Relaxed crystal structures

TiGe2 (Fddd), relaxed in BEEF-vdW:
{"group": "Fddd", "origin": 2, "cell": {"a": 8.666, "b": 5.081, "c": 8.834}, "sites": [["Ti", "8a", 0.125, 0.125, 0.125], ["Ge", "16e", 0.4556, 0.125, 0.125]]}

Ti5Ru8Ge3 (Pm-3m), relaxed in r2SCAN:
{"group": "Pm-3m", "cell": {"a": 6.067}, "sites": [["Ti", "1a", 0, 0, 0], ["Ti", "1b", 0.5, 0.5, 0.5], ["Ti", "3d", 0.5, 0, 0], ["Ge", "3c", 0, 0.5, 0.5], ["Ru", "8g", 0.2489, 0.2489, 0.2489]]}

Ti5Os8Ge3 (Pm-3m), relaxed in r2SCAN:
{"group": "Pm-3m", "cell": {"a": 6.107}, "sites": [["Ti", "1a", 0, 0, 0], ["Ti", "1b", 0.5, 0.5, 0.5], ["Ti", "3d", 0.5, 0, 0], ["Ge", "3c", 0, 0.5, 0.5], ["Os", "8g", 0.2491, 0.2491, 0.2491]]}

Ti3Os5Ge2 (I4/m), relaxed in r2SCAN:
{"group": "I4/m", "cell": {"a": 9.647, "c": 6.103}, "sites": [["Ti", "2a", 0, 0, 0], ["Ti", "2b", 0, 0, 0.5], ["Ti", "8h", 0.302, 0.1001, 0], ["Ge", "8h", 0.2009, 0.3998, 0], ["Os", "16i", 0.0994, 0.1991, 0.2481], ["Os", "4d", 0, 0.5, 0.25]]}

Ti2Os3Ge (P-3m1), relaxed in r2SCAN:
{"group": "P-3m1", "cell": {"a": 4.313, "c": 5.311}, "sites": [["Ge", "1a", 0, 0, 0], ["Ti", "2d", "1/3", "2/3", 0.3274], ["Os", "1b", 0, 0, 0.5], ["Os", "2d", "1/3", "2/3", 0.8292]]}

Ti3Os5Ge2 (R-3m), relaxed in r2SCAN:
{"group": "R-3m", "cell": {"a": 4.307, "c": 26.49}, "sites": [["Ti", "3a", 0, 0, 0], ["Ti", "6c", 0, 0, 0.2012], ["Ge", "6c", 0, 0, 0.4001], ["Os", "6c", 0, 0, 0.1005], ["Os", "6c", 0, 0, 0.3001], ["Os", "3b", 0, 0, 0.5]]}

Ti3Fe5Ge2 (R-3m), relaxed in r2SCAN:
{"group": "R-3m", "cell": {"a": 4.068, "c": 25.054}, "sites": [["Ti", "3a", 0, 0, 0], ["Ti", "6c", 0, 0, 0.2028], ["Ge", "6c", 0, 0, 0.3998], ["Fe", "6c", 0, 0, 0.1004], ["Fe", "6c", 0, 0, 0.3006], ["Fe", "3b", 0, 0, 0.5]]}

Ti3Os5Ge2 (R-3m), relaxed in BEEF-vdW:
{"group": "R-3m", "cell": {"a": 4.34, "c": 26.697}, "sites": [["Ti", "3a", 0, 0, 0], ["Ti", "6c", 0, 0, 0.201], ["Ge", "6c", 0, 0, 0.4001], ["Os", "6c", 0, 0, 0.1006], ["Os", "6c", 0, 0, 0.3001], ["Os", "3b", 0, 0, 0.5]]}

Ti3Os5Ge2 (R-3m), relaxed in r2SCAN:
{"group": "R-3m", "cell": {"a": 4.308, "c": 52.96}, "sites": [["Ge", "3a", 0, 0, 0], ["Ge", "3b", 0, 0, 0.5], ["Ge", "6c", 0, 0, 0.3998], ["Ti", "6c", 0, 0, 0.0992], ["Ti", "6c", 0, 0, 0.1996], ["Ti", "6c", 0, 0, 0.3002], ["Os", "6c", 0, 0, 0.0498], ["Os", "6c", 0, 0, 0.1495], ["Os", "6c", 0, 0, 0.2499], ["Os", "6c", 0, 0, 0.3498], ["Os", "6c", 0, 0, 0.4498]]}

Ti3Os5Ge2 (P4/mbm), relaxed in r2SCAN:
{"group": "P4/mbm", "cell": {"a": 9.738, "c": 3.204}, "sites": [["Ti", "2a", 0, 0, 0], ["Ti", "4g", 0.1693, 0.6693, 0], ["Os", "2c", 0, 0.5, 0.5], ["Os", "8j", 0.0411, 0.2049, 0.5], ["Ge", "4g", 0.3644, 0.8644, 0]]}

Ti3Os5Ge2 (P4/mbm), no spin, relaxed in r2SCAN:
{"group": "P4/mbm", "cell": {"a": 9.738, "c": 3.204}, "sites": [["Ti", "2a", 0, 0, 0], ["Ti", "4g", 0.1693, 0.6693, 0], ["Os", "2c", 0, 0.5, 0.5], ["Os", "8j", 0.0411, 0.2049, 0.5], ["Ge", "4g", 0.3644, 0.8644, 0]]}
